Relaxed structures: F-43m ScPdSb(110) on P-4m2 AlGaAs2(112) [zincblende (110)]

3 cells of ScPdSb(110) on 2 of AlGaAs2(112), with [1-1-2] along [11-1]; the film is strained by +3.3% and +3.1% in the plane and −2.2% along its normal. The learned potential PET-MAD placed the film on the substrate, for up to three pairs of terminations. DFT then relaxed up to 6 Å on each side of the interface, with the rest of the substrate held and the rest of the film rigid, and the same atoms of each slab alone.

The interface (22 Al, 44 As, 22 Ga, 30 Pd, 30 Sb and 30 Sc atoms), relaxed in r2SCAN+rVV10:
178
Lattice="0 8.0066 0 -11.3021 0 0 0 0 56" pbc="T T F"
As -7.258 1.961 6.917
As -1.607 1.961 6.917
As -7.23 5.956 6.926
As -1.579 5.956 6.926
Ga -6.07 3.949 7.603
Ga -0.419 3.949 7.603
Al -6.07 7.971 7.591
Al -0.419 7.971 7.591
Ga -8.463 1.949 9.075
Ga -2.812 1.949 9.075
Al -8.463 5.964 9.05
Al -2.811 5.964 9.05
As -9.878 3.96 9.175
As -4.227 3.96 9.175
As -9.885 7.957 9.161
As -4.234 7.957 9.161
As -7.082 1.963 11.143
As -1.431 1.963 11.143
As -7.097 5.951 11.123
As -1.446 5.951 11.123
Al -5.661 3.962 11.171
Al -0.01 3.962 11.171
Ga -5.672 7.954 11.169
Ga -0.021 7.954 11.169
As -9.889 3.95 13.149
As -4.238 3.95 13.149
Al -8.477 1.95 13.152
Al -2.825 1.95 13.152
Ga -8.477 5.953 13.152
Ga -2.825 5.953 13.152
As -9.889 7.957 13.154
As -4.238 7.957 13.154
As -7.064 1.955 15.151
As -1.413 1.955 15.151
Ga -5.651 3.959 15.153
Ga 0 3.959 15.153
As -7.064 5.963 15.155
As -1.413 5.963 15.155
Al -5.651 7.962 15.153
Al 0 7.962 15.153
Ga -8.477 1.965 17.155
Ga -2.825 1.965 17.155
As -9.889 3.969 17.157
As -4.238 3.969 17.157
Al -8.477 5.968 17.155
Al -2.825 5.968 17.155
As -9.889 7.968 17.153
As -4.238 7.968 17.153
As -7.064 1.974 19.159
As -1.413 1.974 19.159
Al -5.651 3.974 19.156
Al 0 3.974 19.156
As -7.064 5.973 19.154
As -1.413 5.973 19.154
Ga -5.651 7.977 19.156
Ga 0 7.977 19.156
Al -8.477 1.98 21.158
Al -2.825 1.98 21.158
As -9.889 3.979 21.156
As -4.238 3.979 21.156
Ga -8.477 5.983 21.158
Ga -2.825 5.983 21.158
As -9.889 7.987 21.16
As -4.238 7.987 21.16
As -7.005 2.018 23.128
As -1.413 1.971 23.13
As -1.335 5.983 23.144
Al -5.746 7.929 23.093
Al -11.256 0.001 23.182
Ga -11.273 3.949 23.172
Ga -5.652 4.064 23.154
As -7.189 5.967 23.234
Ga -3.019 1.923 24.968
As -4.262 7.832 24.981
As -4.224 4.064 25.131
As -9.765 0.099 25.172
Ga -8.287 2.055 25.187
Al -2.682 5.968 25.168
As -9.923 3.891 25.253
Al -8.585 5.97 25.316
Ga -0.043 0.335 26.972
Al -0.321 3.618 27.046
As -1.992 1.808 27.098
As -1.125 6.053 27.121
As -6.82 2.056 27.202
Ga -4.975 0.175 27.252
Al -5.474 4.162 27.253
As -7.483 5.616 27.477
Sc -1.908 7.543 29.16
Sb -10.794 1.819 29.325
Pd -0.656 4.58 29.285
Sc -9.096 4.432 29.371
Sb -3.684 4.627 29.368
Pd -8.097 1.863 29.464
Sc -5.369 1.895 29.471
Pd -4.506 7.297 29.492
Sb -7.222 7.276 29.567
Sb -11.084 5.94 31.447
Pd -0.718 0.597 31.483
Sc -1.668 3.25 31.452
Sc -9.206 0.511 31.585
Sb -3.495 0.619 31.603
Sb -7.263 3.238 31.602
Pd -4.459 3.23 31.62
Pd -8.29 5.83 31.57
Sc -5.434 5.832 31.614
Sb -11.068 1.928 33.697
Pd -8.268 1.876 33.746
Sc -9.226 4.522 33.733
Sb -3.487 4.608 33.746
Pd -0.709 4.568 33.679
Pd -4.475 7.226 33.749
Sc -1.645 7.223 33.688
Sb -7.286 7.252 33.724
Sc -5.437 1.866 33.752
Sc -9.201 0.544 35.896
Sb -3.517 0.587 35.895
Pd -0.714 0.556 35.897
Pd -4.481 3.225 35.897
Sc -1.667 3.213 35.896
Sb -7.285 3.256 35.895
Sb -11.052 5.925 35.895
Pd -8.249 5.893 35.897
Sc -5.434 5.881 35.896
Sb -11.052 1.922 38.082
Pd -8.249 1.89 38.084
Sc -5.434 1.878 38.083
Sc -9.201 4.547 38.083
Sb -3.517 4.591 38.082
Pd -0.714 4.559 38.084
Pd -4.481 7.228 38.084
Sc -1.667 7.216 38.083
Sb -7.285 7.259 38.082
Sc -9.201 0.544 40.27
Sb -3.517 0.587 40.269
Pd -0.714 0.556 40.271
Pd -4.481 3.225 40.271
Sc -1.667 3.213 40.27
Sb -7.285 3.256 40.269
Sb -11.052 5.925 40.269
Pd -8.249 5.893 40.271
Sc -5.434 5.881 40.27
Sb -11.052 1.922 42.456
Pd -8.249 1.89 42.458
Sc -5.434 1.878 42.456
Sc -9.201 4.547 42.456
Sb -3.517 4.591 42.456
Pd -0.714 4.559 42.458
Pd -4.481 7.228 42.458
Sc -1.667 7.216 42.456
Sb -7.285 7.259 42.456
Sc -9.201 0.544 44.643
Sb -3.517 0.587 44.643
Pd -0.714 0.556 44.645
Pd -4.481 3.225 44.645
Sc -1.667 3.213 44.643
Sb -7.285 3.256 44.643
Sb -11.052 5.925 44.643
Pd -8.249 5.893 44.645
Sc -5.434 5.881 44.643
Sb -11.045 1.931 46.827
Pd -8.251 1.886 46.803
Sb -3.51 4.6 46.827
Pd -0.716 4.555 46.803
Pd -4.484 7.224 46.803
Sb -7.278 7.269 46.827
Sc -5.44 1.863 46.859
Sc -9.207 4.532 46.859
Sc -1.673 7.201 46.859
Sc -9.256 0.454 48.832
Sc -1.721 3.123 48.832
Sc -5.488 5.792 48.832
Pd -0.745 0.501 48.874
Pd -4.512 3.17 48.874
Pd -8.28 5.839 48.874
Sb -3.531 0.56 49.118
Sb -7.298 3.229 49.118
Sb -11.065 5.897 49.118

The strained slab of F-43m ScPdSb(110) alone (30 Pd, 30 Sb and 30 Sc atoms), relaxed in r2SCAN+rVV10:
90
Lattice="0 8.0066 0 -11.3021 0 0 0 0 33.6" pbc="T T F"
Sb -11.09 1.872 6.895
Sb -3.555 4.542 6.895
Sb -7.322 7.21 6.895
Sc -5.489 1.801 7.145
Sc -9.257 4.47 7.145
Sc -1.722 7.139 7.145
Pd -8.257 1.882 7.163
Pd -0.722 4.55 7.163
Pd -4.489 7.219 7.163
Sc -9.21 0.532 9.13
Sc -1.675 3.201 9.13
Sc -5.442 5.87 9.13
Pd -0.743 0.524 9.201
Sb -3.502 0.616 9.174
Pd -4.51 3.193 9.201
Sb -7.269 3.285 9.174
Pd -8.277 5.862 9.201
Sb -11.037 5.954 9.174
Sb -11.049 1.935 11.337
Pd -8.247 1.903 11.34
Sb -3.514 4.604 11.337
Pd -0.712 4.572 11.34
Pd -4.48 7.24 11.34
Sb -7.282 7.272 11.337
Sc -5.446 1.865 11.355
Sc -9.213 4.534 11.355
Sc -1.678 7.203 11.355
Sc -9.201 0.554 13.513
Sb -3.517 0.598 13.512
Pd -0.714 0.566 13.514
Pd -4.481 3.235 13.514
Sc -1.666 3.223 13.513
Sb -7.284 3.267 13.512
Sb -11.052 5.935 13.512
Pd -8.248 5.904 13.514
Sc -5.434 5.892 13.513
Sb -11.052 1.932 15.699
Pd -8.248 1.901 15.701
Sc -5.434 1.889 15.7
Sc -9.201 4.558 15.7
Sb -3.517 4.601 15.699
Pd -0.714 4.569 15.701
Pd -4.481 7.238 15.701
Sc -1.666 7.226 15.7
Sb -7.284 7.27 15.699
Sc -9.201 0.554 17.886
Sb -3.517 0.598 17.886
Pd -0.714 0.566 17.888
Pd -4.481 3.235 17.888
Sc -1.666 3.223 17.886
Sb -7.284 3.267 17.886
Sb -11.052 5.935 17.886
Pd -8.248 5.904 17.888
Sc -5.434 5.892 17.886
Sb -11.052 1.932 20.073
Pd -8.248 1.901 20.075
Sc -5.434 1.889 20.073
Sc -9.201 4.558 20.073
Sb -3.517 4.601 20.073
Pd -0.714 4.569 20.075
Pd -4.481 7.238 20.075
Sc -1.666 7.226 20.073
Sb -7.284 7.27 20.073
Sc -9.201 0.554 22.26
Sb -3.517 0.598 22.26
Pd -0.714 0.566 22.262
Pd -4.481 3.235 22.262
Sc -1.666 3.223 22.26
Sb -7.284 3.267 22.26
Sb -11.052 5.935 22.26
Pd -8.248 5.904 22.262
Sc -5.434 5.892 22.26
Sb -11.045 1.941 24.444
Pd -8.251 1.896 24.42
Sb -3.51 4.61 24.444
Pd -0.716 4.565 24.42
Pd -4.483 7.234 24.42
Sb -7.277 7.279 24.444
Sc -5.44 1.874 24.475
Sc -9.207 4.543 24.475
Sc -1.672 7.212 24.475
Sc -9.255 0.465 26.449
Sc -1.72 3.134 26.449
Sc -5.488 5.802 26.449
Pd -0.745 0.511 26.491
Pd -4.512 3.18 26.491
Pd -8.279 5.849 26.491
Sb -3.53 0.57 26.735
Sb -7.298 3.239 26.735
Sb -11.065 5.908 26.735
